Relaxed crystal structures

Y7CdGa16 (P6/mmm), relaxed in r2SCAN:
{"group": "P6/mmm", "cell": {"a": 8.357, "c": 8.265}, "sites": [["Cd", "1a", 0, 0, 0], ["Y", "1b", 0, 0, 0.5], ["Y", "3f", 0.5, 0, 0], ["Y", "3g", 0.5, 0, 0.5], ["Ga", "4h", "1/3", "2/3", 0.2345], ["Ga", "12o", 0.1673, 0.3346, 0.2603]]}

Y7CdGa16 (Amm2), relaxed in r2SCAN:
{"group": "Amm2", "cell": {"a": 8.274, "b": 14.458, "c": 8.385}, "sites": [["Cd", "2a", 0, 0, 0.0738], ["Y", "2a", 0, 0, 0.4996], ["Y", "4d", 0, 0.2489, 0.25], ["Y", "2b", 0.5, 0, -0.0042], ["Y", "2b", 0.5, 0, 0.5038], ["Y", "4e", 0.5, 0.2522, 0.2473], ["Ga", "8f", 0.2359, 0.3329, 0.001], ["Ga", "8f", 0.2577, 0.1664, -0.0008], ["Ga", "8f", 0.2684, 0.0847, 0.2529], ["Ga", "8f", 0.2557, 0.0834, 0.749]]}

Y7Ga16Bi (P6/mmm), relaxed in r2SCAN:
{"group": "P6/mmm", "cell": {"a": 8.385, "c": 8.315}, "sites": [["Bi", "1a", 0, 0, 0], ["Y", "1b", 0, 0, 0.5], ["Y", "3f", 0.5, 0, 0], ["Y", "3g", 0.5, 0, 0.5], ["Ga", "4h", "1/3", "2/3", 0.2344], ["Ga", "12o", 0.1681, 0.3362, 0.2641]]}

Y7Ga16Sb (P6/mmm), relaxed in r2SCAN:
{"group": "P6/mmm", "cell": {"a": 8.383, "c": 8.278}, "sites": [["Sb", "1a", 0, 0, 0], ["Y", "1b", 0, 0, 0.5], ["Y", "3f", 0.5, 0, 0], ["Y", "3g", 0.5, 0, 0.5], ["Ga", "4h", "1/3", "2/3", 0.2353], ["Ga", "12o", 0.1678, 0.3356, 0.2619]]}

Y7Ga16Pb (P6/mmm), relaxed in r2SCAN:
{"group": "P6/mmm", "cell": {"a": 8.382, "c": 8.379}, "sites": [["Pb", "1a", 0, 0, 0], ["Y", "1b", 0, 0, 0.5], ["Y", "3f", 0.5, 0, 0], ["Y", "3g", 0.5, 0, 0.5], ["Ga", "4h", "1/3", "2/3", 0.234], ["Ga", "12o", 0.168, 0.336, 0.2648]]}

Y7Ga16Sb (Cm), relaxed in r2SCAN:
{"group": "Cm", "cell": {"a": 14.682, "b": 8.368, "c": 8.319, "beta": 90.42}, "sites": [["Ga", "2a", -0.04, 0, -0.02], ["Y", "2a", 0.5593, 0, -0.0281], ["Y", "4b", 0.3117, 0.2557, -0.036], ["Y", "2a", 0.0633, 0, 0.4762], ["Y", "2a", 0.5576, 0, 0.482], ["Y", "4b", 0.3092, 0.2365, 0.4728], ["Sb", "2a", 0.2207, 0, 0.1871], ["Ga", "2a", 0.2282, 0, 0.7169], ["Ga", "2a", 0.8865, 0, 0.281], ["Ga", "2a", 0.8878, 0, 0.6911], ["Ga", "2a", 0.4012, 0, 0.2318], ["Ga", "2a", 0.3939, 0, 0.734], ["Ga", "2a", 0.728, 0, 0.1871], ["Ga", "2a", 0.7228, 0, 0.7163], ["Ga", "4b", 0.1385, 0.2682, 0.2606], ["Ga", "4b", 0.1436, 0.247, 0.7317], ["Ga", "4b", 0.9761, 0.2397, 0.2029], ["Ga", "4b", 0.9779, 0.2482, 0.7149]]}

Y7Ga16Sb (Amm2), relaxed in r2SCAN:
{"group": "Amm2", "cell": {"a": 8.293, "b": 14.494, "c": 8.442}, "sites": [["Sb", "2a", 0, 0, 0.1059], ["Y", "2a", 0, 0, 0.4995], ["Y", "4d", 0, 0.2454, 0.2499], ["Y", "2b", 0.5, 0, -0.007], ["Y", "2b", 0.5, 0, 0.5122], ["Y", "4e", 0.5, 0.2549, 0.2451], ["Ga", "8f", 0.2383, 0.3329, 0.0045], ["Ga", "8f", 0.2682, 0.1675, -0.001], ["Ga", "8f", 0.2747, 0.0857, 0.2562], ["Ga", "8f", 0.2443, 0.0833, 0.7519]]}

Y7Ga16Sb (Amm2), relaxed in r2SCAN:
{"group": "Amm2", "cell": {"a": 8.283, "b": 8.375, "c": 14.622}, "sites": [["Y", "2a", 0, 0, 0], ["Y", "2a", 0, 0, 0.4995], ["Y", "2b", 0.5, 0, 0.5048], ["Y", "4d", 0, 0.2393, 0.7573], ["Y", "4e", 0.5, 0.2436, 0.2539], ["Ga", "4c", 0.2187, 0, 0.1763], ["Ga", "4c", 0.2555, 0, 0.838], ["Ga", "4c", 0.2592, 0, 0.3402], ["Ga", "4c", 0.2641, 0, 0.6725], ["Ga", "8f", 0.2328, 0.2473, 0.5881], ["Ga", "8f", 0.2447, 0.2496, 0.9206], ["Sb", "2b", 0.5, 0, 0.0647]]}

Y8Ga15Sb (P3m1), relaxed in r2SCAN:
{"group": "P3m1", "cell": {"a": 8.401, "c": 8.315}, "sites": [["Y", "1a", 0, 0, 0], ["Y", "1a", 0, 0, 0.5138], ["Y", "3d", 0.5008, 0.4992, 0.0113], ["Y", "3d", 0.5034, 0.4966, 0.5173], ["Sb", "1b", "1/3", "2/3", 0.2764], ["Ga", "1b", "1/3", "2/3", 0.7701], ["Ga", "1c", "2/3", "1/3", 0.2431], ["Ga", "1c", "2/3", "1/3", 0.7628], ["Ga", "3d", 0.1545, 0.8455, 0.235], ["Ga", "3d", 0.1674, 0.8326, 0.7553], ["Ga", "3d", 0.8303, 0.1697, 0.287], ["Ga", "3d", 0.8332, 0.1668, 0.7656]]}
